Relaxed structures: Fm-3m ErSb(100) on Fm-3m Au(100)

4 cells of ErSb(100) on 9 of Au(100), with [01-1] along [011]; the film is strained by +0.8% and +0.8% in the plane and +0.1% along its normal. The learned potential PET-MAD placed the film on the substrate, for up to three pairs of terminations. DFT then relaxed up to 6 Å on each side of the interface, with the rest of the substrate held and the rest of the film rigid, and the same atoms of each slab alone.

The interface (54 Au, 16 Er and 16 Sb atoms), relaxed in r2SCAN+rVV10:
86
Lattice="8.722 0 0 0 8.722 0 0 0 35.84" pbc="T T F"
Au 1.456 1.448 6.824
Au 4.364 1.448 6.824
Au 7.271 1.448 6.824
Au 1.456 4.355 6.824
Au 4.364 4.355 6.824
Au 7.271 4.355 6.824
Au 1.456 7.262 6.824
Au 4.364 7.262 6.824
Au 7.271 7.262 6.824
Au 0.001 2.9 8.861
Au 2.908 2.9 8.861
Au 5.816 2.9 8.861
Au 0.001 5.807 8.861
Au 2.908 5.807 8.861
Au 5.816 5.807 8.861
Au 0.001 8.715 8.861
Au 2.908 8.715 8.861
Au 5.816 8.715 8.861
Au 1.46 1.457 10.929
Au 4.368 1.457 10.929
Au 7.275 1.457 10.929
Au 1.46 4.364 10.929
Au 4.368 4.364 10.929
Au 7.275 4.364 10.929
Au 1.46 7.271 10.929
Au 4.368 7.271 10.929
Au 7.275 7.271 10.929
Au 0.026 0.02 12.947
Au 5.807 0.019 12.948
Au 0.027 5.8 12.946
Au 5.807 5.8 12.947
Au 2.916 0.02 12.963
Au 0.028 2.912 12.964
Au 2.916 2.912 13.011
Au 5.806 2.912 12.963
Au 2.916 5.798 12.964
Au 7.282 7.265 14.844
Au 7.282 1.514 14.989
Au 7.282 4.311 14.998
Au 1.517 7.266 14.996
Au 4.315 7.266 14.991
Au 1.475 1.463 15.072
Au 4.361 1.466 15.066
Au 1.472 4.355 15.08
Au 4.367 4.353 15.075
Au 5.856 5.848 16.934
Au 8.706 5.846 16.945
Au 5.856 8.695 16.912
Au 8.702 8.695 16.925
Au 2.925 2.901 17.085
Au 2.921 0.04 17.202
Au 0.068 2.906 17.202
Au 5.785 2.905 17.202
Au 2.923 5.757 17.201
Sb 7.305 7.227 19.293
Er 0.807 0.748 19.538
Er 5.074 0.742 19.536
Sb 7.297 2.878 19.532
Er 0.819 4.997 19.539
Er 5.061 5.003 19.538
Sb 2.937 7.242 19.533
Sb 2.943 2.867 19.731
Er 7.306 7.227 22.54
Sb 0.751 0.677 22.613
Sb 5.137 0.676 22.612
Er 7.305 2.869 22.594
Sb 0.754 5.059 22.615
Sb 5.134 5.06 22.614
Er 2.944 7.23 22.594
Er 2.944 2.868 22.66
Sb 2.945 2.868 25.614
Sb 7.306 2.868 25.614
Sb 2.945 7.229 25.614
Sb 7.306 7.229 25.614
Er 0.765 0.687 25.695
Er 5.126 0.687 25.695
Er 0.765 5.048 25.695
Er 5.126 5.048 25.695
Er 2.942 2.87 28.606
Er 7.303 2.87 28.606
Er 2.942 7.231 28.606
Er 7.303 7.231 28.606
Sb 0.763 0.688 28.86
Sb 5.124 0.688 28.86
Sb 0.763 5.049 28.86
Sb 5.124 5.049 28.86

The strained slab of Fm-3m ErSb(100) alone (16 Er and 16 Sb atoms), relaxed in r2SCAN+rVV10:
32
Lattice="8.722 0 0 0 8.722 0 0 0 23.04" pbc="T T F"
Sb 2.954 2.864 6.83
Sb 7.315 2.864 6.83
Sb 2.954 7.225 6.83
Sb 7.315 7.225 6.83
Er 0.773 0.684 7.08
Er 5.134 0.684 7.08
Er 0.773 5.045 7.08
Er 5.134 5.045 7.08
Er 2.956 2.862 9.953
Er 7.317 2.862 9.953
Er 2.956 7.223 9.953
Er 7.317 7.223 9.953
Sb 0.775 0.681 10.053
Sb 5.136 0.681 10.053
Sb 0.775 5.043 10.053
Sb 5.136 5.043 10.053
Sb 2.958 2.859 13.026
Sb 7.319 2.859 13.026
Sb 2.958 7.22 13.026
Sb 7.319 7.22 13.026
Er 0.778 0.678 13.107
Er 5.139 0.678 13.107
Er 0.778 5.039 13.107
Er 5.139 5.039 13.107
Er 2.955 2.861 16.018
Er 7.316 2.861 16.018
Er 2.955 7.222 16.018
Er 7.316 7.222 16.018
Sb 0.776 0.679 16.272
Sb 5.137 0.679 16.272
Sb 0.776 5.04 16.272
Sb 5.137 5.04 16.272
